Relaxed structures: Pnma SrCaSi(001) on Fm-3m ZrO2(111)

2 cells of SrCaSi(001) on 7 of ZrO2(111), with [1-10] along [2-31]; the film is strained by +2.1% and −3.2% in the plane and +0.7% along its normal. The learned potential PET-MAD placed the film on the substrate, for up to three pairs of terminations. DFT then relaxed up to 6 Å on each side of the interface, with the rest of the substrate held and the rest of the film rigid, and the same atoms of each slab alone.

The interface (20 Ca, 98 O, 20 Si, 20 Sr and 49 Zr atoms), relaxed in r2SCAN+rVV10:
207
Lattice="-1.7963 9.3339 0 -7.1852 -6.2226 0 0 0 56" pbc="T T F"
O -7.182 -4.148 6.643
O -5.386 -1.037 6.643
O -1.793 -1.037 6.643
O -7.182 2.074 6.643
O -3.59 2.074 6.643
O -5.386 5.186 6.643
O -1.793 5.186 6.643
Zr -5.391 -3.12 7.438
Zr -7.187 -0.008 7.438
Zr -3.594 -0.008 7.438
Zr -5.391 3.103 7.438
Zr -1.798 3.103 7.438
Zr -3.594 6.214 7.438
Zr -1.798 9.326 7.438
O -7.183 -2.076 8.177
O -3.591 -2.076 8.177
O -5.387 1.035 8.177
O -1.794 1.035 8.177
O -7.183 4.146 8.177
O -3.591 4.146 8.177
O -1.794 7.258 8.177
O -5.388 -3.113 9.585
O -7.184 -0.002 9.585
O -3.592 -0.002 9.585
O -5.388 3.109 9.585
O -1.796 3.109 9.585
O -3.592 6.221 9.585
O -1.796 9.332 9.585
Zr -7.19 -2.076 10.331
Zr -3.597 -2.076 10.331
Zr -5.393 1.035 10.331
Zr -1.801 1.035 10.331
Zr -7.19 4.146 10.331
Zr -3.597 4.146 10.331
Zr -1.801 7.257 10.331
O -7.184 -4.15 11.06
O -5.388 -1.039 11.06
O -1.796 -1.039 11.06
O -7.184 2.073 11.06
O -3.592 2.072 11.06
O -5.388 5.184 11.06
O -1.796 5.184 11.06
O -7.185 -2.074 12.529
O -3.593 -2.074 12.529
O -5.389 1.037 12.529
O -1.796 1.037 12.529
O -7.185 4.148 12.529
O -3.593 4.148 12.529
O -1.796 7.26 12.529
Zr -7.185 -4.148 13.263
Zr -5.389 -1.037 13.263
Zr -1.796 -1.037 13.263
Zr -7.185 2.074 13.263
Zr -3.593 2.074 13.263
Zr -5.389 5.186 13.263
Zr -1.796 5.186 13.263
O -5.389 -3.111 13.996
O -7.185 0 13.996
O -3.593 0 13.996
O 0 0 13.996
O -5.389 3.111 13.996
O -1.796 3.111 13.996
O -3.593 6.223 13.996
O -7.185 -4.148 15.463
O -5.389 -1.037 15.463
O -1.796 -1.037 15.463
O -7.185 2.074 15.463
O -3.593 2.074 15.463
O -5.389 5.186 15.463
O -1.796 5.186 15.463
Zr -5.389 -3.111 16.196
Zr -7.185 0 16.196
Zr -3.593 0 16.196
Zr 0 0 16.196
Zr -5.389 3.111 16.196
Zr -1.796 3.111 16.196
Zr -3.593 6.223 16.196
O -7.185 -2.074 16.929
O -3.593 -2.074 16.929
O -5.389 1.037 16.929
O -1.796 1.037 16.929
O -7.185 4.148 16.929
O -3.593 4.148 16.929
O -1.796 7.26 16.929
O -5.389 -3.111 18.396
O -7.185 0 18.396
O -3.593 0 18.396
O 0 0 18.396
O -5.389 3.111 18.396
O -1.796 3.111 18.396
O -3.593 6.223 18.396
Zr -7.185 -2.074 19.13
Zr -3.593 -2.074 19.13
Zr -5.389 1.037 19.13
Zr -1.796 1.037 19.13
Zr -7.185 4.148 19.13
Zr -3.593 4.148 19.13
Zr -1.796 7.26 19.13
O -7.185 -4.148 19.863
O -5.389 -1.037 19.863
O -1.796 -1.037 19.863
O -7.185 2.074 19.863
O -3.593 2.074 19.863
O -5.389 5.186 19.863
O -1.796 5.186 19.863
O -5.336 1.035 21.231
O -7.174 4.133 21.293
O -3.603 4.165 21.331
O -1.865 7.28 21.309
O -7.251 -2.085 21.365
O -3.569 -2.058 21.392
O -1.748 0.997 21.386
Zr -1.815 -1.055 22.042
Zr -7.108 2.06 21.963
Zr -3.65 2.124 21.976
Zr -7.138 -4.243 22.126
Zr -5.47 -1.055 22.076
Zr -1.73 5.276 22.101
Zr -5.416 5.132 22.17
O -5.48 -3.173 22.706
O -7.144 0.12 22.68
O -3.665 0.102 22.788
O -5.375 3.004 22.829
O -8.732 3.017 22.93
O -1.874 3.129 22.876
O -3.605 6.204 22.859
O -5.345 -1.187 24.187
O -1.782 -0.928 24.211
O -5.528 5.348 24.274
O -1.71 5.363 24.28
O -7.218 -4.249 24.401
Zr -3.695 -0.198 24.827
O -3.312 1.859 24.874
Zr -1.811 3.406 24.891
Zr -5.457 -3.117 25.035
Zr -3.687 6.222 24.958
Zr -1.801 9.203 25.149
O -7.048 2.346 25.527
O -3.57 4.286 25.655
O -7.313 -2.109 25.877
O -3.455 -1.92 25.977
Zr -7.375 0.039 26.013
Zr -4.964 2.645 25.985
O -5.239 0.554 26.08
O -2.088 7.21 26.054
O -0.974 0.483 26.71
O -5.389 -4.02 26.759
Sr -7.597 -3.685 27.911
Sr -4.305 -0.533 28.092
Ca -2.357 8.14 28.3
Si -4.001 2.681 28.475
Si -7.459 -0.393 28.616
Ca -5.99 5.072 28.615
Ca -2.69 4.897 30.021
Ca -6.315 1.85 30.109
Si -2.838 -2.126 30.402
Si -6.471 -5.23 30.473
Sr -2.602 1.229 31.056
Sr -6.247 -1.886 31.151
Sr -1.799 7.507 32.305
Sr -5.359 4.395 32.38
Si -5.59 1.016 32.97
Si -1.997 4.127 32.97
Ca -7.144 -4.455 33.33
Ca -3.552 -1.344 33.33
Ca -6.927 -1.069 34.646
Ca -3.335 2.042 34.646
Si -4.891 -3.426 35.005
Si -1.299 -0.315 35.005
Sr -6.912 2.542 35.621
Sr -3.319 5.653 35.621
Sr -4.217 -0.568 36.941
Sr -0.624 2.543 36.941
Si -7.581 -0.314 37.556
Si -3.989 2.797 37.556
Ca -6.032 5.155 37.915
Ca -2.439 8.266 37.915
Ca -6.246 1.769 39.232
Ca -2.654 4.88 39.232
Si -6.487 -5.208 39.591
Si -2.894 -2.097 39.591
Sr -6.26 -1.846 40.206
Sr -2.667 1.266 40.206
Sr -5.364 4.377 41.527
Sr -1.772 7.488 41.527
Si -5.59 1.016 42.141
Si -1.997 4.127 42.141
Ca -7.144 -4.455 42.501
Ca -3.552 -1.344 42.501
Ca -6.927 -1.069 43.816
Ca -3.335 2.042 43.816
Si -4.891 -3.426 44.176
Si -1.299 -0.315 44.176
Sr -6.939 2.572 44.807
Sr -3.347 5.683 44.807
Sr -4.264 -0.518 46.122
Sr -0.672 2.593 46.122
Si -7.561 -0.341 46.848
Si -3.968 2.771 46.848
Ca -5.996 5.112 47.044
Ca -2.404 8.223 47.044
Si -6.552 -5.136 48.537
Si -2.959 -2.025 48.537
Ca -6.387 1.93 48.497
Ca -2.795 5.041 48.497
Sr -5.927 -2.225 49.354
Sr -2.335 0.886 49.354

The strained slab of Pnma SrCaSi(001) alone (20 Ca, 20 Si and 20 Sr atoms), relaxed in r2SCAN+rVV10:
60
Lattice="-1.7963 9.3339 0 -7.1852 -6.2226 0 0 0 35.84" pbc="T T F"
Sr -4.408 -0.256 7.135
Sr -0.816 2.855 7.135
Si -7.379 -0.461 7.953
Si -3.786 2.651 7.954
Ca -5.757 4.922 8.001
Ca -2.164 8.033 8
Ca -6.135 1.736 9.45
Ca -2.542 4.848 9.45
Si -6.369 -5.255 9.653
Si -2.777 -2.142 9.653
Sr -6.071 -1.968 10.368
Sr -2.478 1.144 10.367
Sr -5.199 4.284 11.691
Sr -1.607 7.396 11.691
Si -5.452 0.952 12.322
Si -1.859 4.063 12.322
Ca -7.006 -4.519 12.682
Ca -3.414 -1.408 12.682
Ca -6.789 -1.133 13.997
Ca -3.197 1.978 13.997
Si -4.753 -3.49 14.357
Si -1.161 -0.379 14.357
Sr -6.774 2.478 14.972
Sr -3.181 5.589 14.972
Sr -4.079 -0.632 16.293
Sr -0.487 2.479 16.293
Si -7.443 -0.378 16.907
Si -3.851 2.733 16.907
Ca -5.894 5.091 17.266
Ca -2.301 8.202 17.266
Ca -6.108 1.705 18.584
Ca -2.515 4.816 18.584
Si -6.349 -5.272 18.942
Si -2.756 -2.161 18.942
Sr -6.122 -1.909 19.557
Sr -2.53 1.202 19.557
Sr -5.226 4.313 20.878
Sr -1.634 7.424 20.878
Si -5.452 0.952 21.492
Si -1.859 4.063 21.492
Ca -7.006 -4.519 21.852
Ca -3.414 -1.408 21.852
Ca -6.789 -1.133 23.168
Ca -3.197 1.978 23.168
Si -4.753 -3.49 23.527
Si -1.161 -0.379 23.527
Sr -6.802 2.508 24.158
Sr -3.209 5.619 24.158
Sr -4.127 -0.582 25.473
Sr -0.534 2.529 25.473
Si -7.423 -0.404 26.2
Si -3.83 2.707 26.2
Ca -5.858 5.048 26.395
Ca -2.266 8.159 26.395
Ca -6.249 1.866 27.848
Ca -2.657 4.977 27.848
Si -6.414 -5.2 27.889
Si -2.821 -2.088 27.889
Sr -5.789 -2.289 28.705
Sr -2.197 0.822 28.705
